Relaxed structures: I-42d AgGaTe2(103) on Fm-3m BaO(100)

2 cells of AgGaTe2(103) on 9 of BaO(100), with [3-1-1] along [011]; the film is strained by +1.0% and −4.6% in the plane and +2.0% along its normal. The learned potential PET-MAD placed the film on the substrate, for up to three pairs of terminations. DFT then relaxed up to 6 Å on each side of the interface, with the rest of the substrate held and the rest of the film rigid, and the same atoms of each slab alone.

The interface (28 Ag, 63 Ba, 28 Ga, 63 O and 56 Te atoms), relaxed in r2SCAN+rVV10:
238
Lattice="-11.702 0 0 -3.9007 -11.702 0 0 0 57.6" pbc="T T F"
Ba -11.703 -7.803 7.188
Ba -7.802 -7.803 7.188
Ba -3.901 -7.803 7.188
Ba -11.703 -3.902 7.188
Ba -7.802 -3.902 7.188
Ba -3.901 -3.902 7.188
Ba -7.802 -0.001 7.188
Ba -3.901 -0.001 7.188
Ba -0.001 -0.001 7.188
O -13.657 -9.76 7.327
O -9.757 -9.76 7.327
O -5.856 -9.76 7.327
O -9.757 -5.859 7.327
O -5.856 -5.859 7.327
O -1.955 -5.859 7.327
O -9.757 -1.959 7.327
O -5.856 -1.959 7.327
O -1.955 -1.959 7.327
O -11.709 -11.698 9.86
O -7.809 -11.698 9.86
O -3.908 -11.698 9.86
Ba -13.649 -9.748 9.918
Ba -9.749 -9.748 9.918
Ba -5.848 -9.748 9.918
O -11.709 -7.797 9.86
O -7.809 -7.797 9.86
O -3.908 -7.797 9.86
Ba -13.649 -5.847 9.918
Ba -9.749 -5.847 9.918
Ba -5.848 -5.847 9.918
O -11.709 -3.897 9.86
O -7.809 -3.897 9.86
O -3.908 -3.897 9.86
Ba -9.749 -1.947 9.918
Ba -5.848 -1.947 9.918
Ba -1.947 -1.947 9.918
O -13.652 -9.752 12.698
O -9.752 -9.752 12.698
O -5.851 -9.752 12.698
Ba -11.702 -7.801 12.698
Ba -7.801 -7.801 12.698
Ba -3.901 -7.801 12.698
O -9.752 -5.851 12.698
O -5.851 -5.851 12.698
O -1.95 -5.851 12.698
Ba -11.702 -3.901 12.698
Ba -7.801 -3.901 12.698
Ba -3.901 -3.901 12.698
O -9.752 -1.95 12.698
O -5.851 -1.95 12.698
O -1.95 -1.95 12.698
Ba -7.801 0 12.698
Ba -3.901 0 12.698
Ba 0 0 12.698
Ba -13.652 -9.752 15.457
Ba -9.752 -9.752 15.457
Ba -5.851 -9.752 15.457
O -11.702 -7.801 15.457
O -7.801 -7.801 15.457
O -3.901 -7.801 15.457
Ba -9.752 -5.851 15.457
Ba -5.851 -5.851 15.457
Ba -1.95 -5.851 15.457
O -11.702 -3.901 15.457
O -7.801 -3.901 15.457
O -3.901 -3.901 15.457
Ba -9.752 -1.95 15.457
Ba -5.851 -1.95 15.457
Ba -1.95 -1.95 15.457
O -7.801 0 15.457
O -3.901 0 15.457
O 0 0 15.457
O -13.652 -9.752 18.215
O -9.752 -9.752 18.215
O -5.851 -9.752 18.215
Ba -11.702 -7.801 18.215
Ba -7.801 -7.801 18.215
Ba -3.901 -7.801 18.215
O -9.752 -5.851 18.215
O -5.851 -5.851 18.215
O -1.95 -5.851 18.215
Ba -11.702 -3.901 18.215
Ba -7.801 -3.901 18.215
Ba -3.901 -3.901 18.215
O -9.752 -1.95 18.215
O -5.851 -1.95 18.215
O -1.95 -1.95 18.215
Ba -7.801 0 18.215
Ba -3.901 0 18.215
Ba 0 0 18.215
Ba -5.885 -5.877 20.944
Ba -13.632 -9.762 20.983
Ba -5.86 -9.762 20.99
Ba -9.749 -9.74 20.986
Ba -13.63 -5.863 21.017
Ba -9.739 -5.87 20.988
O -7.793 -3.899 21.041
O -3.853 -3.903 21.005
Ba -9.736 -1.949 20.98
Ba -5.874 -1.917 20.95
Ba -1.929 -1.924 21.018
O -11.714 -7.782 21.069
O -7.797 -7.802 21.063
O -3.881 -7.783 21.068
O -11.727 -3.916 21.13
O -7.798 -0.009 21.072
O -3.886 -0.008 21.08
O -0.002 -0.002 21.058
O -9.733 -9.758 23.538
O -5.884 -9.787 23.542
O -5.835 -5.834 23.512
O -9.753 -1.95 23.541
O -5.858 -1.94 23.518
O -13.609 -9.75 23.551
O -9.718 -5.831 23.557
Ba -4.05 -3.887 23.59
Ba -3.934 -7.83 23.707
O -1.87 -1.88 23.672
Ba -15.49 -11.665 23.779
Ba -7.884 -11.627 23.774
Ba -11.658 -7.899 23.797
Ba -7.81 -7.747 23.816
O -13.609 -5.881 23.79
Ba -11.545 -3.925 23.756
Ba -7.782 -3.908 23.751
Ba -7.792 -0.042 23.792
Ag -2.007 -2.069 25.767
Ag -2.196 -5.878 25.908
Te -5.58 -9.579 26.275
Te -3.723 -3.817 27.015
Te -9.961 -8.598 27.1
Te -8.15 -2.411 27.148
Ag -7.827 -10.225 27.674
Ag -6.313 -4.23 27.924
Te -14.009 -7.631 28.084
Te -12.143 -1.7 28.159
Ga -11.981 -9.117 28.498
Ga -10.1 -3.191 28.549
Ga -4.831 -8.746 28.604
Ga -2.703 -2.727 29.09
Te -6.214 -6.551 29.35
Ag -8.793 -7.695 29.439
Te -4.23 -0.621 29.427
Ag -6.814 -1.754 29.507
Te -12.212 -11.101 30.144
Te -10.248 -5.244 30.106
Ag -12.813 -6.491 30.305
Ag -10.893 -0.532 30.396
Te -4.729 -10.069 30.934
Te -2.771 -4.38 31.078
Ga -7.138 -10.98 31.441
Ga -5.271 -5.202 31.392
Te -8.82 -9.03 31.877
Te -6.87 -3.179 31.877
Ga -11.273 -9.891 32.274
Ga -9.322 -4.04 32.274
Te -12.765 -7.831 32.795
Te -10.815 -1.98 32.795
Ag -3.612 -8.825 33.11
Ag -1.662 -2.974 33.11
Te -5.182 -6.628 33.59
Te -3.231 -0.777 33.59
Ag -7.697 -7.669 33.994
Ag -5.746 -1.818 33.994
Te -11.386 -11.441 34.391
Te -9.435 -5.59 34.391
Ga -11.842 -6.531 34.885
Ga -9.892 -0.68 34.885
Te -3.731 -10.418 35.337
Te -1.78 -4.567 35.337
Ga -6.184 -11.279 35.735
Ga -4.233 -5.428 35.735
Te -7.676 -9.219 36.255
Te -5.726 -3.368 36.255
Ag -10.225 -10.213 36.571
Ag -8.275 -4.362 36.571
Te -11.794 -8.016 37.05
Te -9.844 -2.165 37.05
Ag -14.309 -9.057 37.455
Ag -12.359 -3.206 37.455
Te -4.346 -6.978 37.852
Te -2.396 -1.127 37.852
Ga -6.753 -7.919 38.345
Ga -4.803 -2.068 38.345
Te -8.393 -5.955 38.798
Te -6.443 -0.104 38.798
Ga -10.846 -6.816 39.195
Ga -8.896 -0.965 39.195
Te -14.289 -10.607 39.716
Te -12.338 -4.756 39.716
Ag -5.136 -11.601 40.031
Ag -3.186 -5.75 40.031
Te -6.705 -9.404 40.511
Te -4.755 -3.553 40.511
Ag -9.22 -10.445 40.916
Ag -7.27 -4.594 40.916
Te -10.959 -8.365 41.312
Te -9.009 -2.514 41.312
Ga -13.366 -9.307 41.806
Ga -11.415 -3.456 41.806
Te -3.304 -7.343 42.259
Te -1.354 -1.492 42.259
Ga -5.757 -8.204 42.656
Ga -3.806 -2.353 42.656
Te -7.249 -6.144 43.176
Te -5.299 -0.293 43.176
Ag -9.799 -7.138 43.492
Ag -7.848 -1.287 43.492
Te -13.318 -10.792 43.972
Te -11.368 -4.941 43.972
Ag -2.18 -5.982 44.376
Ag -0.23 -0.131 44.376
Te -5.878 -9.742 44.819
Te -3.927 -3.891 44.819
Ga -8.288 -10.729 45.272
Ga -6.338 -4.878 45.272
Te -9.881 -8.706 45.739
Te -7.931 -2.855 45.739
Ga -12.3 -9.619 46.128
Ga -10.349 -3.768 46.128
Te -13.98 -7.628 46.561
Te -12.03 -1.777 46.561
Ag -4.781 -8.667 47.187
Ag -2.831 -2.816 47.187
Te -6.403 -6.394 47.412
Te -4.453 -0.542 47.412
Ga -14.998 -11.627 48.084
Ag -8.975 -7.549 48.105
Ga -13.048 -5.776 48.084
Ag -7.025 -1.698 48.105
Te -12.507 -11.047 48.318
Te -10.556 -5.196 48.318
Ga -7.455 -10.464 49.081
Ga -5.505 -4.613 49.081
Te -4.87 -10.192 49.519
Te -2.92 -4.341 49.519
Te -8.782 -8.93 50.457
Te -6.831 -3.079 50.457

The strained slab of I-42d AgGaTe2(103) alone (28 Ag, 28 Ga and 56 Te atoms), relaxed in r2SCAN+rVV10:
112
Lattice="-11.702 0 0 -3.9007 -11.702 0 0 0 38.4" pbc="T T F"
Te -5.47 -9.181 7.159
Te -3.521 -3.329 7.157
Te -9.853 -8.546 7.821
Te -7.899 -2.696 7.822
Ag -4.725 -11.566 7.889
Ag -2.785 -5.715 7.892
Ag -7.687 -10.166 8.459
Ag -5.734 -4.319 8.458
Ga -11.745 -9.32 9.223
Ga -9.792 -3.469 9.224
Te -13.845 -7.817 9.327
Te -11.893 -1.968 9.324
Ga -4.705 -8.606 9.545
Ga -2.755 -2.754 9.543
Te -6.141 -6.472 10.12
Te -4.189 -0.62 10.119
Ag -8.681 -7.811 10.207
Ag -6.728 -1.959 10.208
Te -12.053 -11.235 10.931
Te -10.102 -5.385 10.932
Ag -12.703 -6.254 11.344
Ag -10.752 -0.406 11.341
Te -4.764 -10.082 11.728
Te -2.814 -4.229 11.727
Ga -7.154 -11.068 12.215
Ga -5.204 -5.217 12.215
Te -8.776 -9.076 12.677
Te -6.826 -3.225 12.677
Ga -11.229 -9.937 13.075
Ga -9.279 -4.086 13.075
Te -12.722 -7.878 13.595
Te -10.771 -2.027 13.595
Ag -3.569 -8.871 13.911
Ag -1.619 -3.02 13.911
Te -5.138 -6.675 14.39
Te -3.188 -0.824 14.39
Ag -7.653 -7.716 14.795
Ag -5.703 -1.865 14.795
Te -11.342 -11.487 15.191
Te -9.392 -5.636 15.191
Ga -11.799 -6.578 15.685
Ga -9.848 -0.727 15.685
Te -3.687 -10.464 16.138
Te -1.737 -4.613 16.138
Ga -6.14 -11.325 16.535
Ga -4.19 -5.474 16.535
Te -7.632 -9.266 17.056
Te -5.682 -3.415 17.056
Ag -10.182 -10.259 17.371
Ag -8.231 -4.408 17.371
Te -11.751 -8.063 17.851
Te -9.8 -2.212 17.851
Ag -14.266 -9.104 18.255
Ag -12.315 -3.253 18.255
Te -4.303 -7.024 18.652
Te -2.352 -1.173 18.652
Ga -6.709 -7.965 19.146
Ga -4.759 -2.115 19.146
Te -8.35 -6.001 19.599
Te -6.399 -0.15 19.599
Ga -10.802 -6.862 19.996
Ga -8.852 -1.011 19.996
Te -14.245 -10.654 20.516
Te -12.295 -4.803 20.516
Ag -5.093 -11.647 20.832
Ag -3.142 -5.796 20.832
Te -6.662 -9.451 21.311
Te -4.711 -3.6 21.311
Ag -9.177 -10.492 21.716
Ag -7.226 -4.641 21.716
Te -10.915 -8.412 22.113
Te -8.965 -2.561 22.113
Ga -13.322 -9.354 22.607
Ga -11.372 -3.502 22.607
Te -3.26 -7.389 23.059
Te -1.31 -1.538 23.059
Ga -5.713 -8.25 23.457
Ga -3.763 -2.399 23.457
Te -7.205 -6.191 23.977
Te -5.255 -0.34 23.977
Ag -9.755 -7.184 24.293
Ag -7.805 -1.333 24.293
Te -13.274 -10.839 24.772
Te -11.324 -4.988 24.772
Ag -2.137 -6.029 25.177
Ag -0.187 -0.177 25.177
Te -5.834 -9.788 25.62
Te -3.884 -3.937 25.62
Ga -8.245 -10.776 26.073
Ga -6.295 -4.925 26.073
Te -9.838 -8.752 26.54
Te -7.887 -2.901 26.54
Ga -12.256 -9.666 26.929
Ga -10.306 -3.815 26.929
Te -13.937 -7.675 27.362
Te -11.986 -1.824 27.362
Ag -4.737 -8.713 27.988
Ag -2.787 -2.862 27.988
Te -6.36 -6.44 28.213
Te -4.409 -0.589 28.213
Ga -14.955 -11.674 28.884
Ag -8.931 -7.596 28.906
Ga -13.004 -5.823 28.884
Ag -6.981 -1.745 28.906
Te -12.463 -11.094 29.118
Te -10.513 -5.243 29.118
Ga -7.411 -10.51 29.882
Ga -5.461 -4.659 29.882
Te -4.827 -10.238 30.319
Te -2.877 -4.387 30.319
Te -8.738 -8.976 31.258
Te -6.788 -3.125 31.258

The interface (28 Ag, 63 Ba, 28 Ga, 63 O and 56 Te atoms), relaxed in r2SCAN+rVV10:
238
Lattice="-11.702 0 0 -3.9007 -11.702 0 0 0 56" pbc="T T F"
Ba -11.703 -7.803 6.529
Ba -7.802 -7.803 6.529
Ba -3.901 -7.803 6.529
Ba -11.703 -3.902 6.529
Ba -7.802 -3.902 6.529
Ba -3.901 -3.902 6.529
Ba -7.802 -0.001 6.529
Ba -3.901 -0.001 6.529
Ba -0.001 -0.001 6.529
O -13.657 -9.76 6.667
O -9.757 -9.76 6.667
O -5.856 -9.76 6.667
O -9.757 -5.859 6.667
O -5.856 -5.859 6.667
O -1.955 -5.859 6.667
O -9.757 -1.959 6.667
O -5.856 -1.959 6.667
O -1.955 -1.959 6.667
O -11.709 -11.698 9.201
O -7.809 -11.698 9.201
O -3.908 -11.698 9.201
O -11.709 -7.797 9.201
O -7.809 -7.797 9.201
O -3.908 -7.797 9.201
O -11.709 -3.897 9.201
O -7.809 -3.897 9.201
O -3.908 -3.897 9.201
Ba -13.649 -9.748 9.259
Ba -9.749 -9.748 9.259
Ba -5.848 -9.748 9.259
Ba -13.649 -5.847 9.259
Ba -9.749 -5.847 9.259
Ba -5.848 -5.847 9.259
Ba -9.749 -1.947 9.259
Ba -5.848 -1.947 9.259
Ba -1.947 -1.947 9.259
O -13.652 -9.752 12.039
O -9.752 -9.752 12.039
O -5.851 -9.752 12.039
Ba -11.702 -7.801 12.039
Ba -7.801 -7.801 12.039
Ba -3.901 -7.801 12.039
O -9.752 -5.851 12.039
O -5.851 -5.851 12.039
O -1.95 -5.851 12.039
Ba -11.702 -3.901 12.039
Ba -7.801 -3.901 12.039
Ba -3.901 -3.901 12.039
O -9.752 -1.95 12.039
O -5.851 -1.95 12.039
O -1.95 -1.95 12.039
Ba -7.801 0 12.039
Ba -3.901 0 12.039
Ba 0 0 12.039
Ba -13.652 -9.752 14.797
Ba -9.752 -9.752 14.797
Ba -5.851 -9.752 14.797
O -11.702 -7.801 14.797
O -7.801 -7.801 14.797
O -3.901 -7.801 14.797
Ba -9.752 -5.851 14.797
Ba -5.851 -5.851 14.797
Ba -1.95 -5.851 14.797
O -11.702 -3.901 14.797
O -7.801 -3.901 14.797
O -3.901 -3.901 14.797
Ba -9.752 -1.95 14.797
Ba -5.851 -1.95 14.797
Ba -1.95 -1.95 14.797
O -7.801 0 14.797
O -3.901 0 14.797
O 0 0 14.797
O -13.652 -9.752 17.555
O -9.752 -9.752 17.555
O -5.851 -9.752 17.555
Ba -11.702 -7.801 17.555
Ba -7.801 -7.801 17.555
Ba -3.901 -7.801 17.555
O -9.752 -5.851 17.555
O -5.851 -5.851 17.555
O -1.95 -5.851 17.555
Ba -11.702 -3.901 17.555
Ba -7.801 -3.901 17.555
Ba -3.901 -3.901 17.555
O -9.752 -1.95 17.555
O -5.851 -1.95 17.555
O -1.95 -1.95 17.555
Ba -7.801 0 17.555
Ba -3.901 0 17.555
Ba 0 0 17.555
Ba -9.79 -5.854 20.333
Ba -5.86 -5.871 20.284
Ba -1.948 -5.841 20.288
O -7.82 -3.882 20.336
O -3.912 -3.916 20.314
Ba -9.783 -1.955 20.295
Ba -5.873 -1.931 20.282
Ba -1.937 -1.948 20.314
O -11.685 -11.692 20.438
O -3.928 -11.687 20.419
Ba -9.752 -9.754 20.41
Ba -13.657 -9.744 20.363
Ba -5.844 -9.75 20.396
O -11.666 -7.833 20.429
O -3.922 -7.802 20.413
O -11.708 -3.894 20.402
O -7.801 -11.662 20.46
O -7.823 -7.853 20.461
O -13.573 -5.881 22.831
O -5.908 -5.863 22.832
O -13.632 -9.764 22.91
O -9.766 -5.852 22.907
O -9.759 -1.956 22.877
O -1.941 -1.962 22.873
O -5.849 -1.946 22.855
Ba -7.838 -3.867 22.998
Ba -3.984 -3.883 22.986
O -5.786 -9.778 23.084
Ba -3.796 -7.664 23.147
Ba -7.896 -0.104 23.135
O -9.727 -9.844 23.195
Ba -11.797 -7.724 23.161
Ba -7.808 -7.571 23.164
Ba -11.758 -3.903 23.15
Ba -3.891 -0.232 23.155
Ba -11.604 -0.103 23.151
Te -5.774 -9.716 25.185
Te -9.804 -9.767 25.308
Te -3.391 -5.335 25.996
Te -7.576 -3.797 26.538
Ga -7.606 -10.417 27
Ga -5.648 -5.466 26.974
Te -13.424 -8.421 27.264
Te -11.469 -2.534 27.306
Ga -11.356 -10.016 27.661
Ga -9.795 -4.419 27.693
Ag -2.275 -3.545 27.792
Ag -4.267 -9.258 27.853
Te -3.917 -1.313 28.025
Ag -9.133 -8.894 28.365
Te -6.272 -7.42 28.496
Ag -6.323 -2.41 28.68
Te -8.239 -0.45 29.03
Te -10.237 -6.453 29.137
Ga -12.826 -7.187 29.49
Ga -10.675 -1.265 29.55
Te -4.571 -11.055 29.947
Te -2.644 -5.176 30.038
Ga -3.132 -0.325 30.317
Ga -5.089 -6.08 30.428
Te -8.493 -9.925 30.913
Te -6.571 -3.999 30.91
Ag -11.07 -10.864 31.224
Ag -9.12 -5.013 31.224
Te -12.639 -8.668 31.704
Te -10.689 -2.817 31.704
Ag -3.452 -9.709 32.108
Ag -1.502 -3.858 32.108
Te -5.191 -7.629 32.505
Te -3.24 -1.778 32.505
Ga -7.598 -8.57 32.999
Ga -5.647 -2.72 32.999
Te -9.238 -6.606 33.452
Te -7.288 -0.755 33.452
Ga -11.69 -7.467 33.849
Ga -9.74 -1.616 33.849
Te -15.133 -11.259 34.369
Te -13.183 -5.408 34.369
Ag -4.03 -6.401 34.685
Ag -2.08 -0.55 34.685
Te -7.55 -10.056 35.164
Te -5.599 -4.205 35.164
Ag -10.065 -11.097 35.569
Ag -8.114 -5.246 35.569
Te -11.804 -9.017 35.966
Te -9.853 -3.166 35.966
Ga -14.21 -9.959 36.459
Ga -12.26 -4.107 36.459
Te -4.149 -7.994 36.912
Te -2.198 -2.143 36.912
Ga -6.601 -8.855 37.309
Ga -4.651 -3.004 37.309
Te -8.094 -6.795 37.83
Te -6.143 -0.945 37.83
Ag -10.643 -7.789 38.145
Ag -8.693 -1.938 38.145
Te -14.162 -11.444 38.625
Te -12.212 -5.593 38.625
Ag -3.025 -6.633 39.03
Ag -1.075 -0.782 39.03
Te -6.714 -10.405 39.426
Te -4.764 -4.554 39.426
Ga -9.121 -11.347 39.92
Ga -7.171 -5.495 39.92
Te -10.761 -9.382 40.373
Te -8.811 -3.531 40.373
Ga -13.214 -10.243 40.77
Ga -11.264 -4.392 40.77
Te -3.004 -8.184 41.291
Te -1.054 -2.333 41.291
Ag -5.554 -9.177 41.606
Ag -3.604 -3.326 41.606
Te -7.123 -6.981 42.086
Te -5.173 -1.13 42.086
Ag -9.638 -8.021 42.49
Ag -7.688 -2.171 42.49
Te -11.377 -5.942 42.887
Te -9.427 -0.091 42.887
Ga -13.784 -6.884 43.381
Ga -11.833 -1.032 43.381
Te -5.672 -10.77 43.834
Te -3.722 -4.919 43.834
Ga -8.112 -11.696 44.254
Ga -6.162 -5.845 44.254
Te -9.551 -9.573 44.745
Te -7.601 -3.722 44.745
Ag -12.135 -10.408 44.982
Ag -10.185 -4.557 44.982
Te -13.919 -8.376 45.551
Te -11.969 -2.525 45.551
Ag -4.701 -9.815 46.26
Ag -2.751 -3.964 46.26
Te -6.247 -7.417 46.354
Te -4.296 -1.566 46.354
Ga -8.698 -8.323 46.916
Ga -6.747 -2.472 46.916
Te -10.428 -6.306 47.121
Te -8.477 -0.455 47.121
Ga -13.035 -6.606 47.218
Ga -11.084 -0.755 47.218
Ag -7.151 -11.364 48.037
Ag -5.201 -5.513 48.037
Ag -10.642 -10.696 48.498
Ag -8.692 -4.845 48.498
Te -4.507 -10.953 48.772
Te -2.557 -5.102 48.772
Te -8.547 -9.322 49.284
Te -6.597 -3.471 49.284

The strained slab of I-42d AgGaTe2(103) alone (28 Ag, 28 Ga and 56 Te atoms), relaxed in r2SCAN+rVV10:
112
Lattice="-11.702 0 0 -3.9007 -11.702 0 0 0 38.4" pbc="T T F"
Te -5.61 -10.663 7.219
Te -3.66 -4.81 7.219
Te -9.706 -9.744 8.118
Te -7.756 -3.893 8.117
Ga -7.598 -11.22 8.535
Ga -5.648 -5.367 8.535
Te -13.562 -8.396 9.211
Te -11.611 -2.545 9.21
Ag -4.368 -9.652 9.428
Ag -2.416 -3.8 9.428
Ga -11.826 -10.253 9.486
Ga -9.875 -4.402 9.486
Te -5.979 -7.361 10.163
Te -4.029 -1.51 10.164
Ag -8.532 -8.486 10.307
Ag -6.582 -2.636 10.307
Te -10.277 -6.412 11.007
Te -8.326 -0.561 11.008
Ga -12.829 -7.169 11.42
Ga -10.879 -1.317 11.42
Te -4.643 -11.008 11.861
Te -2.692 -5.157 11.861
Ga -5.133 -6.097 12.292
Ga -3.183 -0.246 12.292
Te -8.577 -9.863 12.761
Te -6.627 -4.012 12.761
Ag -11.136 -10.863 13.117
Ag -9.185 -5.012 13.117
Te -12.705 -8.667 13.597
Te -10.754 -2.816 13.597
Ag -3.518 -9.708 14.001
Ag -1.567 -3.857 14.001
Te -5.257 -7.628 14.398
Te -3.306 -1.777 14.398
Ga -7.663 -8.57 14.892
Ga -5.713 -2.719 14.892
Te -9.304 -6.605 15.344
Te -7.353 -0.754 15.344
Ga -11.756 -7.467 15.742
Ga -9.806 -1.616 15.742
Te -15.199 -11.258 16.262
Te -13.249 -5.407 16.262
Ag -4.096 -6.4 16.578
Ag -2.146 -0.549 16.578
Te -7.616 -10.055 17.057
Te -5.665 -4.204 17.057
Ag -10.13 -11.096 17.462
Ag -8.18 -5.245 17.462
Te -11.869 -9.016 17.858
Te -9.919 -3.165 17.858
Ga -14.276 -9.958 18.352
Ga -12.326 -4.107 18.352
Te -4.214 -7.993 18.805
Te -2.264 -2.142 18.805
Ga -6.667 -8.855 19.202
Ga -4.717 -3.004 19.202
Te -8.159 -6.795 19.723
Te -6.209 -0.944 19.723
Ag -10.709 -7.788 20.038
Ag -8.759 -1.937 20.038
Te -14.228 -11.443 20.518
Te -12.278 -5.592 20.518
Ag -3.091 -6.633 20.922
Ag -1.141 -0.782 20.922
Te -6.78 -10.404 21.319
Te -4.83 -4.553 21.319
Ga -9.187 -11.346 21.813
Ga -7.237 -5.495 21.813
Te -10.827 -9.381 22.266
Te -8.877 -3.53 22.266
Ga -13.28 -10.242 22.663
Ga -11.329 -4.391 22.663
Te -3.07 -8.183 23.183
Te -1.12 -2.332 23.183
Ag -5.62 -9.176 23.499
Ag -3.669 -3.325 23.499
Te -7.189 -6.98 23.979
Te -5.238 -1.129 23.979
Ag -9.704 -8.021 24.383
Ag -7.753 -2.17 24.383
Te -11.443 -5.941 24.78
Te -9.492 -0.09 24.78
Ga -13.849 -6.883 25.274
Ga -11.899 -1.032 25.274
Te -5.738 -10.769 25.726
Te -3.788 -4.918 25.726
Ga -8.178 -11.696 26.147
Ga -6.228 -5.845 26.147
Te -9.617 -9.573 26.638
Te -7.667 -3.722 26.638
Ag -12.201 -10.408 26.874
Ag -10.251 -4.556 26.874
Te -13.985 -8.376 27.444
Te -12.035 -2.525 27.444
Ag -4.767 -9.815 28.153
Te -6.313 -7.417 28.247
Ag -2.817 -3.964 28.153
Te -4.362 -1.566 28.247
Ga -8.764 -8.322 28.808
Ga -6.813 -2.471 28.808
Te -10.493 -6.306 29.014
Te -8.543 -0.455 29.014
Ga -13.1 -6.605 29.111
Ga -11.15 -0.754 29.111
Ag -7.217 -11.364 29.929
Ag -5.266 -5.513 29.929
Ag -10.708 -10.696 30.391
Ag -8.758 -4.845 30.391
Te -4.573 -10.953 30.665
Te -2.623 -5.101 30.665
Te -8.613 -9.321 31.177
Te -6.663 -3.47 31.177
